Relaxed structures from a DFT study of the reaction C-H* + MoO2Cl2 → C-MoO2Cl* + HCl (ligand exchange on a hydrogen-ended surface) on diamond(111), with one H on each top C atom

They can include metastable forms and reference structures, such as a clean host or a free molecule. Learned potentials proposed many of the starting structures, and made any amorphous part.

A slab (C96Cl2H32MoO2), relaxed in r2SCAN+rVV10 with the first 48 atoms held:
133
Lattice="10.0616 0 0 -5.0308 8.7136 0 0 0 25" pbc="T T F"
H 1.258 0.726 6
H 3.773 0.726 6
H 6.288 0.726 6
H 8.804 0.726 6
H 0 2.905 6
H 2.515 2.905 6
H 5.031 2.905 6
H 7.546 2.905 6
H -1.258 5.083 6
H 1.258 5.083 6
H 3.773 5.083 6
H 6.288 5.083 6
H -2.515 7.261 6
H 0 7.261 6
H 2.515 7.261 6
H 5.031 7.261 6
C 1.258 0.726 7.101
C 3.773 0.726 7.101
C 6.288 0.726 7.101
C 8.804 0.726 7.101
C 0 2.905 7.101
C 2.515 2.905 7.101
C 5.031 2.905 7.101
C 7.546 2.905 7.101
C -1.258 5.083 7.101
C 1.258 5.083 7.101
C 3.773 5.083 7.101
C 6.288 5.083 7.101
C -2.515 7.261 7.101
C 0 7.261 7.101
C 2.515 7.261 7.101
C 5.031 7.261 7.101
C 0 0 7.615
C 2.515 0 7.615
C 5.031 0 7.615
C 7.546 0 7.615
C -1.258 2.178 7.615
C 1.258 2.178 7.615
C 3.773 2.178 7.615
C 6.288 2.178 7.615
C -2.515 4.357 7.615
C 0 4.357 7.615
C 2.515 4.357 7.615
C 5.031 4.357 7.615
C -3.773 6.535 7.615
C -1.258 6.535 7.615
C 1.258 6.535 7.615
C 3.773 6.535 7.615
C 0 0 9.154
C 2.516 0 9.154
C 5.031 0 9.154
C 7.546 0 9.155
C -1.257 2.178 9.154
C 1.258 2.178 9.154
C 3.774 2.178 9.154
C 6.289 2.178 9.155
C -2.515 4.357 9.155
C 0 4.357 9.155
C 2.516 4.357 9.155
C 5.031 4.357 9.155
C -3.773 6.535 9.154
C -1.258 6.535 9.155
C 1.258 6.535 9.155
C 3.774 6.535 9.155
C -0.001 1.453 9.668
C 2.514 1.453 9.667
C 5.03 1.453 9.668
C 7.545 1.452 9.668
C -1.259 3.631 9.668
C 1.257 3.631 9.668
C 3.772 3.631 9.668
C 6.288 3.631 9.669
C -2.516 5.81 9.668
C -0.001 5.81 9.668
C 2.515 5.809 9.668
C 5.03 5.81 9.668
C -3.774 7.988 9.668
C -1.259 7.988 9.668
C 1.257 7.988 9.668
C 3.772 7.988 9.668
C -0.001 1.453 11.214
C 2.515 1.453 11.213
C 5.031 1.452 11.215
C 7.546 1.452 11.215
C -1.258 3.631 11.215
C 1.257 3.631 11.214
C 3.773 3.631 11.214
C 6.288 3.631 11.216
C -2.516 5.81 11.216
C -0.001 5.809 11.215
C 2.515 5.809 11.215
C 5.03 5.81 11.215
C -3.774 7.987 11.214
C -1.258 7.988 11.215
C 1.258 7.988 11.215
C 3.773 7.988 11.214
C 1.256 0.727 11.698
C 3.772 0.727 11.702
C 6.288 0.727 11.703
C 8.803 0.726 11.703
C -0.001 2.905 11.703
C 2.514 2.906 11.702
C 5.03 2.905 11.703
C 7.546 2.905 11.704
C -1.259 5.084 11.703
C 1.257 5.083 11.703
C 3.772 5.083 11.703
C 6.287 5.084 11.704
C -2.517 7.262 11.704
C -0.001 7.262 11.703
C 2.515 7.262 11.703
C 5.029 7.262 11.704
H 1.257 0.726 12.801
H 3.772 0.726 12.805
H 6.289 0.726 12.806
H 8.803 0.727 12.805
H -0.003 2.904 12.806
H 2.514 2.906 12.805
H 5.029 2.905 12.807
H 7.549 2.904 12.807
H -1.259 5.083 12.807
H 1.256 5.081 12.806
H 3.773 5.083 12.807
H 6.287 5.086 12.807
H -2.519 7.263 12.807
H -0.002 7.262 12.807
H 2.517 7.262 12.806
H 5.031 7.264 12.805
O -0.319 1.576 15.076
O -4.107 7.855 15.117
Cl 2.891 1.687 15.547
Mo 0.889 0.67 15.823
Cl 0.441 0.48 18.024

A slab (C96Cl2H32MoO2), relaxed in r2SCAN+rVV10 with the first 48 atoms held:
133
Lattice="10.0616 0 0 -5.0308 8.7136 0 0 0 25" pbc="T T F"
H 1.258 0.726 6
H 3.773 0.726 6
H 6.288 0.726 6
H 8.804 0.726 6
H 0 2.905 6
H 2.515 2.905 6
H 5.031 2.905 6
H 7.546 2.905 6
H -1.258 5.083 6
H 1.258 5.083 6
H 3.773 5.083 6
H 6.288 5.083 6
H -2.515 7.261 6
H 0 7.261 6
H 2.515 7.261 6
H 5.031 7.261 6
C 1.258 0.726 7.101
C 3.773 0.726 7.101
C 6.288 0.726 7.101
C 8.804 0.726 7.101
C 0 2.905 7.101
C 2.515 2.905 7.101
C 5.031 2.905 7.101
C 7.546 2.905 7.101
C -1.258 5.083 7.101
C 1.258 5.083 7.101
C 3.773 5.083 7.101
C 6.288 5.083 7.101
C -2.515 7.261 7.101
C 0 7.261 7.101
C 2.515 7.261 7.101
C 5.031 7.261 7.101
C 0 0 7.615
C 2.515 0 7.615
C 5.031 0 7.615
C 7.546 0 7.615
C -1.258 2.178 7.615
C 1.258 2.178 7.615
C 3.773 2.178 7.615
C 6.288 2.178 7.615
C -2.515 4.357 7.615
C 0 4.357 7.615
C 2.515 4.357 7.615
C 5.031 4.357 7.615
C -3.773 6.535 7.615
C -1.258 6.535 7.615
C 1.258 6.535 7.615
C 3.773 6.535 7.615
C 0 0 9.154
C 2.516 0 9.154
C 5.031 0 9.155
C 7.547 0 9.154
C -1.257 2.178 9.155
C 1.258 2.178 9.155
C 3.774 2.178 9.155
C 6.289 2.178 9.155
C -2.515 4.356 9.155
C 0 4.356 9.155
C 2.516 4.357 9.155
C 5.031 4.357 9.155
C -3.773 6.535 9.154
C -1.257 6.535 9.155
C 1.258 6.535 9.155
C 3.773 6.535 9.154
C -0.001 1.453 9.668
C 2.515 1.453 9.668
C 5.03 1.453 9.669
C 7.545 1.453 9.668
C -1.259 3.631 9.669
C 1.257 3.631 9.669
C 3.772 3.631 9.668
C 6.288 3.631 9.668
C -2.516 5.809 9.668
C -0.001 5.809 9.668
C 2.515 5.809 9.668
C 5.03 5.809 9.668
C -3.774 7.988 9.668
C -1.258 7.988 9.668
C 1.257 7.988 9.668
C 3.772 7.988 9.668
C 0 1.453 11.214
C 2.515 1.452 11.214
C 5.031 1.452 11.216
C 7.546 1.453 11.214
C -1.258 3.63 11.215
C 1.257 3.631 11.216
C 3.773 3.631 11.216
C 6.288 3.631 11.216
C -2.516 5.809 11.214
C 0 5.809 11.215
C 2.515 5.81 11.215
C 5.03 5.809 11.214
C -3.773 7.988 11.213
C -1.258 7.988 11.214
C 1.258 7.988 11.215
C 3.772 7.988 11.213
C 1.257 0.726 11.702
C 3.772 0.726 11.703
C 6.288 0.726 11.704
C 8.803 0.727 11.702
C -0.001 2.905 11.705
C 2.514 2.905 11.703
C 5.03 2.905 11.703
C 7.545 2.905 11.704
C -1.259 5.083 11.703
C 1.257 5.084 11.703
C 3.772 5.084 11.703
C 6.287 5.084 11.703
C -2.516 7.262 11.701
C -0.001 7.262 11.703
C 2.514 7.262 11.704
C 5.029 7.262 11.7
H 1.258 0.729 12.804
H 3.77 0.725 12.806
H 6.291 0.725 12.807
H 8.8 0.729 12.804
H -0.001 2.901 12.807
H 2.512 2.903 12.807
H 5.03 2.905 12.807
H 7.547 2.903 12.807
H -1.259 5.084 12.807
H 1.259 5.085 12.807
H 3.772 5.087 12.806
H 6.287 5.086 12.806
H -2.517 7.263 12.804
H -0.001 7.263 12.807
H 2.516 7.264 12.805
H 5.028 7.258 12.803
O 0.126 1.392 15.096
O 3.375 8.037 15.111
Cl -3.595 7.182 15.589
Mo 4.763 8.649 15.844
Cl 9.405 0.285 18.038

A slab (C96Cl2H32MoO2), relaxed in r2SCAN+rVV10 with the first 48 atoms held:
133
Lattice="10.0616 0 0 -5.0308 8.7136 0 0 0 25" pbc="T T F"
H 1.258 0.726 6
H 3.773 0.726 6
H 6.288 0.726 6
H 8.804 0.726 6
H 0 2.904 6
H 2.515 2.904 6
H 5.031 2.904 6
H 7.546 2.904 6
H -1.258 5.083 6
H 1.258 5.083 6
H 3.773 5.083 6
H 6.288 5.083 6
H -2.515 7.261 6
H 0 7.261 6
H 2.515 7.261 6
H 5.031 7.261 6
C 1.258 0.726 7.101
C 3.773 0.726 7.101
C 6.288 0.726 7.101
C 8.804 0.726 7.101
C 0 2.904 7.101
C 2.515 2.904 7.101
C 5.031 2.904 7.101
C 7.546 2.904 7.101
C -1.258 5.083 7.101
C 1.258 5.083 7.101
C 3.773 5.083 7.101
C 6.288 5.083 7.101
C -2.515 7.261 7.101
C 0 7.261 7.101
C 2.515 7.261 7.101
C 5.031 7.261 7.101
C 0 0 7.614
C 2.515 0 7.614
C 5.031 0 7.614
C 7.546 0 7.614
C -1.258 2.178 7.614
C 1.258 2.178 7.614
C 3.773 2.178 7.614
C 6.288 2.178 7.614
C -2.515 4.357 7.614
C 0 4.357 7.614
C 2.515 4.357 7.614
C 5.031 4.357 7.614
C -3.773 6.535 7.614
C -1.258 6.535 7.614
C 1.258 6.535 7.614
C 3.773 6.535 7.614
C 0 0 9.154
C 2.516 0 9.154
C 5.031 0 9.154
C 7.546 -0.001 9.154
C -1.258 2.178 9.154
C 1.258 2.178 9.154
C 3.774 2.178 9.154
C 6.288 2.178 9.154
C -2.515 4.357 9.154
C 0 4.356 9.154
C 2.516 4.357 9.154
C 5.031 4.356 9.154
C -3.773 6.535 9.154
C -1.258 6.535 9.154
C 1.258 6.535 9.154
C 3.774 6.535 9.154
C -0.001 1.453 9.667
C 2.514 1.453 9.667
C 5.03 1.453 9.668
C 7.545 1.452 9.668
C -1.259 3.631 9.668
C 1.257 3.631 9.668
C 3.772 3.631 9.668
C 6.288 3.631 9.668
C -2.516 5.809 9.668
C -0.001 5.809 9.668
C 2.515 5.809 9.668
C 5.03 5.809 9.668
C -3.774 7.988 9.667
C -1.259 7.988 9.668
C 1.257 7.988 9.668
C 3.772 7.987 9.668
C -0.001 1.452 11.213
C 2.515 1.452 11.214
C 5.03 1.452 11.215
C 7.546 1.452 11.214
C -1.258 3.631 11.214
C 1.257 3.631 11.214
C 3.773 3.63 11.215
C 6.288 3.631 11.216
C -2.516 5.81 11.215
C 0 5.809 11.215
C 2.515 5.809 11.215
C 5.03 5.809 11.215
C -3.773 7.987 11.214
C -1.258 7.988 11.214
C 1.257 7.988 11.215
C 3.773 7.987 11.214
C 1.256 0.727 11.698
C 3.772 0.726 11.703
C 6.287 0.726 11.702
C 8.803 0.726 11.701
C -0.001 2.905 11.701
C 2.514 2.905 11.703
C 5.03 2.905 11.703
C 7.546 2.905 11.703
C -1.259 5.084 11.703
C 1.257 5.083 11.702
C 3.772 5.083 11.703
C 6.288 5.084 11.704
C -2.516 7.262 11.703
C -0.001 7.262 11.703
C 2.515 7.262 11.702
C 5.03 7.262 11.703
H 1.257 0.726 12.801
H 3.77 0.727 12.805
H 6.288 0.726 12.806
H 8.801 0.725 12.804
H 0 2.906 12.804
H 2.516 2.902 12.806
H 5.027 2.904 12.807
H 7.548 2.905 12.806
H -1.259 5.084 12.806
H 1.256 5.081 12.806
H 3.773 5.082 12.806
H 6.287 5.086 12.807
H -2.518 7.263 12.805
H -0.003 7.263 12.806
H 2.516 7.262 12.806
H 5.032 7.263 12.806
O 2.745 1.409 15.108
O -3.678 7.77 15.104
Cl -0.461 1.718 15.518
Mo 1.468 0.576 15.823
Cl 1.854 0.344 18.031

A slab (C96ClH31MoO2), relaxed in r2SCAN+rVV10 with the first 48 atoms held:
131
Lattice="10.0616 0 0 -5.0308 8.7136 0 0 0 25" pbc="T T F"
H 1.258 0.726 6
H 3.773 0.726 6
H 6.288 0.726 6
H 8.804 0.726 6
H 0 2.905 6
H 2.515 2.905 6
H 5.031 2.905 6
H 7.546 2.905 6
H -1.258 5.083 6
H 1.258 5.083 6
H 3.773 5.083 6
H 6.288 5.083 6
H -2.515 7.261 6
H 0 7.261 6
H 2.515 7.261 6
H 5.031 7.261 6
C 1.258 0.726 7.101
C 3.773 0.726 7.101
C 6.288 0.726 7.101
C 8.804 0.726 7.101
C 0 2.905 7.101
C 2.515 2.905 7.101
C 5.031 2.905 7.101
C 7.546 2.905 7.101
C -1.258 5.083 7.101
C 1.258 5.083 7.101
C 3.773 5.083 7.101
C 6.288 5.083 7.101
C -2.515 7.261 7.101
C 0 7.261 7.101
C 2.515 7.261 7.101
C 5.031 7.261 7.101
C 0 0 7.615
C 2.515 0 7.615
C 5.031 0 7.615
C 7.546 0 7.615
C -1.258 2.178 7.615
C 1.258 2.178 7.615
C 3.773 2.178 7.615
C 6.288 2.178 7.615
C -2.515 4.357 7.615
C 0 4.357 7.615
C 2.515 4.357 7.615
C 5.031 4.357 7.615
C -3.773 6.535 7.615
C -1.258 6.535 7.615
C 1.258 6.535 7.615
C 3.773 6.535 7.615
C 7.545 4.356 9.15
C 0.001 0.001 9.159
C 2.515 0.001 9.16
C 5.031 0 9.154
C 7.546 0 9.154
C -1.257 2.179 9.156
C 1.258 2.178 9.161
C 3.772 2.178 9.16
C 6.288 2.179 9.152
C 0 4.357 9.153
C 2.515 4.357 9.154
C 5.031 4.356 9.153
C -3.773 6.535 9.156
C -1.257 6.535 9.153
C 1.258 6.535 9.154
C 3.773 6.535 9.154
C 2.51 1.449 9.68
C 0.003 1.451 9.672
C 5.032 1.453 9.666
C 7.546 1.452 9.665
C -1.26 3.632 9.662
C 1.258 3.632 9.668
C 3.773 3.631 9.666
C 6.288 3.631 9.665
C -2.515 5.807 9.662
C 0 5.809 9.666
C 2.515 5.809 9.667
C 5.031 5.808 9.664
C -3.772 7.991 9.672
C -1.257 7.987 9.668
C 1.258 7.987 9.667
C 3.773 7.988 9.667
C -0.001 1.457 11.233
C 5.033 1.453 11.208
C 7.542 1.455 11.21
C -1.261 3.634 11.202
C 1.258 3.634 11.214
C 3.775 3.632 11.209
C 6.288 3.631 11.211
C -2.514 5.805 11.202
C 0 5.809 11.213
C 2.515 5.809 11.214
C 5.031 5.804 11.209
C -3.771 7.984 11.231
C -1.255 7.986 11.214
C 1.257 7.987 11.214
C 3.771 7.986 11.214
C 2.517 1.453 11.252
C 3.786 0.726 11.708
C 6.288 0.727 11.7
C 8.796 0.728 11.696
C -0.009 2.918 11.697
C 2.521 2.915 11.709
C 5.032 2.905 11.698
C 7.546 2.907 11.697
C -1.259 5.082 11.695
C 1.257 5.084 11.703
C 3.773 5.082 11.7
C 6.29 5.082 11.697
C -2.509 7.248 11.697
C 0.001 7.26 11.703
C 2.514 7.26 11.704
C 5.028 7.253 11.695
C 1.251 0.722 11.752
H 3.827 0.721 12.804
H 6.286 0.729 12.803
H 8.752 0.728 12.803
H 5.029 2.904 12.802
H 7.552 2.909 12.801
H -0.03 2.958 12.791
H 2.536 2.952 12.806
H -1.263 5.08 12.798
H 1.256 5.081 12.806
H 3.775 5.08 12.803
H 6.293 5.085 12.801
H -2.485 7.211 12.793
H 5.007 7.214 12.8
H -0.002 7.261 12.806
H 2.513 7.26 12.807
Mo 1.069 0.609 13.993
O 1.095 2.205 14.524
O -2.525 8.625 14.522
Cl 4.401 8.285 15.115

A slab (C96ClH31MoO2), relaxed in r2SCAN+rVV10 with the first 48 atoms held:
131
Lattice="10.0616 0 0 -5.0308 8.7136 0 0 0 25" pbc="T T F"
H 1.258 0.726 6
H 3.773 0.726 6
H 6.288 0.726 6
H 8.804 0.726 6
H 0 2.904 6
H 2.515 2.904 6
H 5.031 2.904 6
H 7.546 2.904 6
H -1.258 5.083 6
H 1.258 5.083 6
H 3.773 5.083 6
H 6.288 5.083 6
H -2.515 7.261 6
H 0 7.261 6
H 2.515 7.261 6
H 5.031 7.261 6
C 1.258 0.726 7.101
C 3.773 0.726 7.101
C 6.288 0.726 7.101
C 8.804 0.726 7.101
C 0 2.904 7.101
C 2.515 2.904 7.101
C 5.031 2.904 7.101
C 7.546 2.904 7.101
C -1.258 5.083 7.101
C 1.258 5.083 7.101
C 3.773 5.083 7.101
C 6.288 5.083 7.101
C -2.515 7.261 7.101
C 0 7.261 7.101
C 2.515 7.261 7.101
C 5.031 7.261 7.101
C 0 0 7.614
C 2.515 0 7.614
C 5.031 0 7.614
C 7.546 0 7.614
C -1.258 2.178 7.614
C 1.258 2.178 7.614
C 3.773 2.178 7.614
C 6.288 2.178 7.614
C -2.515 4.357 7.614
C 0 4.357 7.614
C 2.515 4.357 7.614
C 5.031 4.357 7.614
C -3.773 6.535 7.614
C -1.258 6.535 7.614
C 1.258 6.535 7.614
C 3.773 6.535 7.614
C 0.001 0 9.158
C 2.514 0 9.161
C 5.03 0 9.154
C 7.546 0 9.153
C -1.258 2.178 9.157
C 1.258 2.177 9.159
C 3.772 2.178 9.158
C 6.288 2.179 9.153
C -2.516 4.357 9.153
C 0 4.357 9.153
C 2.516 4.357 9.152
C 5.032 4.356 9.151
C -3.773 6.536 9.158
C -1.258 6.535 9.153
C 1.257 6.535 9.153
C 3.773 6.534 9.152
C 2.511 1.449 9.677
C 0.003 1.45 9.671
C 5.031 1.452 9.666
C 7.545 1.452 9.665
C -1.258 3.631 9.665
C 1.258 3.632 9.663
C 3.775 3.631 9.663
C 6.289 3.63 9.666
C -2.515 5.808 9.666
C 0 5.809 9.666
C 2.515 5.809 9.665
C 5.031 5.807 9.663
C -3.773 7.992 9.677
C -1.257 7.987 9.667
C 1.257 7.987 9.666
C 3.772 7.987 9.663
C -0.002 1.453 11.231
C 2.517 1.455 11.245
C 5.033 1.453 11.21
C 7.542 1.453 11.211
C -1.26 3.634 11.211
C 1.261 3.636 11.205
C 3.777 3.634 11.205
C 6.289 3.63 11.214
C -2.515 5.807 11.21
C 0 5.81 11.213
C 2.516 5.809 11.211
C 5.03 5.804 11.205
C -3.774 7.984 11.245
C -1.256 7.987 11.211
C 1.257 7.987 11.213
C 3.77 7.982 11.205
C 3.783 0.724 11.706
C 6.288 0.726 11.7
C 8.795 0.719 11.694
C 0.002 2.916 11.694
C 2.521 2.919 11.697
C 5.031 2.905 11.7
C 7.546 2.904 11.702
C -1.258 5.084 11.7
C 1.258 5.085 11.699
C 3.775 5.082 11.696
C 6.288 5.083 11.7
C 5.021 7.249 11.697
C -2.508 7.254 11.706
C 0 7.261 11.701
C 2.514 7.26 11.698
C 1.253 0.729 11.756
H 3.817 0.719 12.804
H 6.287 0.729 12.804
H 8.75 0.7 12.799
H 5.024 2.903 12.803
H 7.546 2.904 12.804
H -0.004 2.964 12.799
H 2.539 2.962 12.794
H -1.261 5.084 12.804
H 1.259 5.081 12.802
H 3.778 5.08 12.799
H 6.286 5.089 12.803
H -2.487 7.227 12.804
H 4.993 7.212 12.794
H -0.001 7.262 12.804
H 2.518 7.261 12.802
Mo 1.052 0.845 13.984
O 2.467 1.582 14.518
O -3.912 7.964 14.519
Cl -0.677 1.845 15.101

A slab (C96ClH31MoO2), relaxed in r2SCAN+rVV10 with the first 48 atoms held:
131
Lattice="10.0616 0 0 -5.0308 8.7136 0 0 0 25" pbc="T T F"
H 1.258 0.726 6
H 3.773 0.726 6
H 6.288 0.726 6
H 8.804 0.726 6
H 0 2.905 6
H 2.515 2.905 6
H 5.031 2.905 6
H 7.546 2.905 6
H -1.258 5.083 6
H 1.258 5.083 6
H 3.773 5.083 6
H 6.288 5.083 6
H -2.515 7.261 6
H 0 7.261 6
H 2.515 7.261 6
H 5.031 7.261 6
C 1.258 0.726 7.101
C 3.773 0.726 7.101
C 6.288 0.726 7.101
C 8.804 0.726 7.101
C 0 2.905 7.101
C 2.515 2.905 7.101
C 5.031 2.905 7.101
C 7.546 2.905 7.101
C -1.258 5.083 7.101
C 1.258 5.083 7.101
C 3.773 5.083 7.101
C 6.288 5.083 7.101
C -2.515 7.261 7.101
C 0 7.261 7.101
C 2.515 7.261 7.101
C 5.031 7.261 7.101
C 0 0 7.615
C 2.515 0 7.615
C 5.031 0 7.615
C 7.546 0 7.615
C -1.258 2.178 7.615
C 1.258 2.178 7.615
C 3.773 2.178 7.615
C 6.288 2.178 7.615
C -2.515 4.357 7.615
C 0 4.357 7.615
C 2.515 4.357 7.615
C 5.031 4.357 7.615
C -3.773 6.535 7.615
C -1.258 6.535 7.615
C 1.258 6.535 7.615
C 3.773 6.535 7.615
C 6.288 2.179 9.15
C 0.001 0 9.16
C 2.515 0 9.16
C 5.031 0 9.153
C 7.546 0 9.153
C -1.258 2.178 9.156
C 1.258 2.177 9.158
C 3.773 2.178 9.156
C -2.516 4.357 9.152
C 0 4.357 9.154
C 2.515 4.357 9.154
C 5.031 4.357 9.153
C -3.773 6.537 9.16
C -1.258 6.535 9.154
C 1.258 6.535 9.154
C 3.773 6.535 9.154
C 0.002 1.45 9.672
C 2.513 1.45 9.672
C 5.033 1.453 9.662
C 7.544 1.453 9.662
C -1.258 3.631 9.664
C 1.258 3.631 9.667
C 3.774 3.631 9.664
C 6.288 3.631 9.665
C -2.515 5.808 9.666
C 0 5.809 9.667
C 2.515 5.809 9.667
C 5.031 5.809 9.666
C -3.773 7.993 9.679
C -1.257 7.987 9.668
C 1.258 7.987 9.666
C 3.773 7.986 9.668
C -0.004 1.451 11.231
C 2.52 1.451 11.232
C 5.035 1.454 11.202
C 7.542 1.453 11.202
C -1.262 3.633 11.209
C 1.258 3.634 11.214
C 3.778 3.633 11.209
C 6.288 3.631 11.211
C -2.515 5.807 11.208
C 0 5.809 11.214
C 2.515 5.809 11.214
C 5.031 5.807 11.209
C -1.255 7.986 11.213
C 1.258 7.987 11.213
C 3.771 7.986 11.213
C -3.773 7.986 11.252
C 3.788 0.727 11.697
C 6.289 0.727 11.695
C 8.789 0.727 11.696
C -0.006 2.91 11.695
C 2.521 2.911 11.695
C 5.033 2.904 11.697
C 7.545 2.904 11.697
C -1.259 5.083 11.7
C 1.258 5.085 11.704
C 3.774 5.083 11.7
C 6.289 5.082 11.699
C -2.509 7.251 11.708
C 0.001 7.261 11.703
C 2.514 7.261 11.703
C 5.024 7.252 11.708
C 1.258 0.734 11.751
H 3.833 0.725 12.792
H 6.289 0.732 12.798
H 8.743 0.725 12.791
H -0.028 2.947 12.802
H 2.544 2.948 12.801
H 5.032 2.899 12.8
H 7.546 2.899 12.8
H -1.261 5.083 12.803
H 1.258 5.086 12.806
H 3.777 5.083 12.804
H 6.289 5.086 12.802
H -2.484 7.219 12.805
H 5 7.22 12.806
H -0.001 7.263 12.806
H 2.516 7.263 12.806
Mo 1.258 0.952 13.991
O 2.601 0.087 14.522
O 9.97 0.098 14.523
Cl 1.265 2.942 15.115
